Relaxed structures: Pm-3m YMg(110) on P-3m1 TiTe2(0001)

6 cells of YMg(110) on 10 of TiTe2(0001), with [1-11] along [1-100]; the film is strained by +1.5% and −0.5% in the plane and −0.2% along its normal. The learned potential PET-MAD placed the film on the substrate, for up to three pairs of terminations. DFT then relaxed up to 6 Å on each side of the interface, with the rest of the substrate held and the rest of the film rigid, and the same atoms of each slab alone.

The interface (30 Mg, 40 Te, 20 Ti and 30 Y atoms), relaxed in r2SCAN+rVV10:
120
Lattice="0 6.5512 0 -18.9116 0 0 0 0 38.4" pbc="T T F"
Te -17.027 1.087 7.635
Te -13.245 1.087 7.635
Te -9.462 1.087 7.635
Te -5.68 1.087 7.635
Te -1.898 1.087 7.635
Te -15.136 4.363 7.635
Te -11.353 4.363 7.635
Te -7.571 4.363 7.635
Te -3.789 4.363 7.635
Te -0.006 4.363 7.635
Ti -17.032 3.262 9.352
Ti -13.249 3.262 9.352
Ti -9.467 3.262 9.352
Ti -5.684 3.262 9.352
Ti -1.902 3.262 9.352
Ti -15.14 6.538 9.352
Ti -11.358 6.538 9.352
Ti -7.576 6.538 9.352
Ti -3.793 6.538 9.352
Ti -0.011 6.538 9.352
Te -15.137 2.182 11.059
Te -11.354 2.182 11.059
Te -7.572 2.182 11.059
Te -3.79 2.182 11.059
Te -0.007 2.182 11.059
Te -17.028 5.458 11.059
Te -13.246 5.458 11.059
Te -9.463 5.458 11.059
Te -5.681 5.458 11.059
Te -1.899 5.458 11.059
Te -17.06 1.058 14.101
Te -13.19 1.174 14.149
Te -15.143 4.356 14.091
Te -0.077 4.36 14.171
Te -1.955 1.063 14.3
Te -11.332 4.419 14.299
Te -5.693 0.977 14.418
Te -9.442 1.069 14.354
Te -7.539 4.297 14.409
Te -3.835 4.29 14.378
Ti -15.083 0.005 15.687
Ti -17.057 3.239 15.734
Ti -13.317 3.354 15.851
Ti -18.903 6.531 15.86
Ti -11.462 0.09 15.95
Ti -9.515 3.256 15.977
Ti -1.833 3.257 15.951
Ti -3.707 6.457 16.027
Ti -5.675 3.119 16.082
Ti -7.64 6.466 16.08
Te -15.223 2.119 17.439
Te -16.892 5.458 17.401
Te -18.783 2.175 17.647
Te -11.519 2.316 17.7
Te -1.737 5.371 17.744
Te -13.364 5.543 17.709
Te -9.69 5.451 17.726
Te -7.623 2.103 17.818
Te -3.684 2.091 17.765
Te -5.665 5.362 17.821
Y -1.704 1.073 19.903
Y -14.04 3.32 19.861
Y -11.485 0.475 20.016
Y -5.351 3.066 20.046
Y -7.87 5.754 20.001
Y -17.962 5.006 20.101
Mg -14.793 6.542 20.141
Mg -17.33 1.807 20.224
Mg -10.895 3.903 20.23
Mg -2.225 4.302 20.39
Mg -4.719 6.354 20.357
Mg -8.395 2.295 20.484
Mg -13.163 1.786 22.649
Mg -16.058 3.833 22.57
Mg -3.479 1.797 22.656
Mg -6.887 4.097 22.711
Mg -9.758 6.066 22.715
Mg -0.594 6.232 22.697
Y -16.288 0.531 22.833
Y -0.363 2.968 22.806
Y -12.941 5.078 22.78
Y -6.635 0.826 22.873
Y -10.034 2.743 22.935
Y -3.694 5.026 22.922
Y -11.473 0.704 25.454
Y -2.018 0.704 25.454
Mg -17.777 1.795 25.454
Mg -8.322 1.795 25.454
Y -14.625 2.887 25.454
Y -5.17 2.887 25.454
Mg -11.473 3.979 25.454
Mg -2.018 3.979 25.454
Y -17.777 5.071 25.454
Y -8.322 5.071 25.454
Mg -14.625 6.163 25.454
Mg -5.17 6.163 25.454
Mg -13.049 1.798 28.073
Mg -3.593 1.798 28.073
Mg -16.201 3.981 28.073
Mg -6.745 3.981 28.073
Mg -9.897 6.165 28.073
Mg -0.441 6.165 28.073
Y -16.204 0.704 28.163
Y -6.748 0.704 28.163
Y -9.9 2.887 28.163
Y -0.445 2.887 28.163
Y -13.052 5.071 28.163
Y -3.596 5.071 28.163
Y -11.479 0.703 30.657
Y -2.023 0.703 30.657
Y -14.631 2.886 30.657
Y -5.175 2.886 30.657
Y -17.783 5.07 30.657
Y -8.327 5.07 30.657
Mg -17.781 1.796 30.82
Mg -8.326 1.796 30.82
Mg -11.478 3.98 30.82
Mg -2.022 3.98 30.82
Mg -14.63 6.164 30.82
Mg -5.174 6.164 30.82

The strained slab of Pm-3m YMg(110) alone (30 Mg and 30 Y atoms), relaxed in r2SCAN+rVV10:
60
Lattice="0 6.5512 0 -18.9116 0 0 0 0 24" pbc="T T F"
Mg -17.82 1.76 6.632
Mg -8.364 1.76 6.632
Mg -11.516 3.943 6.632
Mg -2.061 3.943 6.632
Mg -14.668 6.127 6.632
Mg -5.212 6.127 6.632
Y -11.518 0.665 6.801
Y -2.062 0.665 6.801
Y -14.67 2.849 6.801
Y -5.214 2.849 6.801
Y -17.822 5.033 6.801
Y -8.366 5.033 6.801
Y -16.242 0.667 9.289
Y -6.787 0.667 9.289
Y -9.939 2.85 9.289
Y -0.483 2.85 9.289
Y -13.091 5.034 9.289
Y -3.635 5.034 9.289
Mg -13.088 1.76 9.384
Mg -3.632 1.76 9.384
Mg -16.239 3.944 9.384
Mg -6.784 3.944 9.384
Mg -9.936 6.128 9.384
Mg -0.48 6.128 9.384
Y -11.512 0.667 12.002
Y -2.056 0.667 12.002
Mg -17.816 1.758 12.002
Mg -8.36 1.758 12.002
Y -14.664 2.85 12.002
Y -5.208 2.85 12.002
Mg -11.512 3.942 12.002
Mg -2.056 3.942 12.002
Y -17.816 5.034 12.002
Y -8.36 5.034 12.002
Mg -14.664 6.126 12.002
Mg -5.208 6.126 12.002
Mg -13.088 1.761 14.621
Mg -3.632 1.761 14.621
Mg -16.239 3.945 14.621
Mg -6.784 3.945 14.621
Mg -9.935 6.128 14.621
Mg -0.48 6.128 14.621
Y -16.243 0.667 14.711
Y -6.787 0.667 14.711
Y -9.939 2.85 14.711
Y -0.483 2.85 14.711
Y -13.091 5.034 14.711
Y -3.635 5.034 14.711
Y -11.518 0.666 17.204
Y -2.062 0.666 17.204
Y -14.67 2.849 17.204
Y -5.214 2.849 17.204
Y -17.822 5.033 17.204
Y -8.366 5.033 17.204
Mg -17.82 1.76 17.368
Mg -8.364 1.76 17.368
Mg -11.516 3.943 17.368
Mg -2.061 3.943 17.368
Mg -14.668 6.127 17.368
Mg -5.212 6.127 17.368
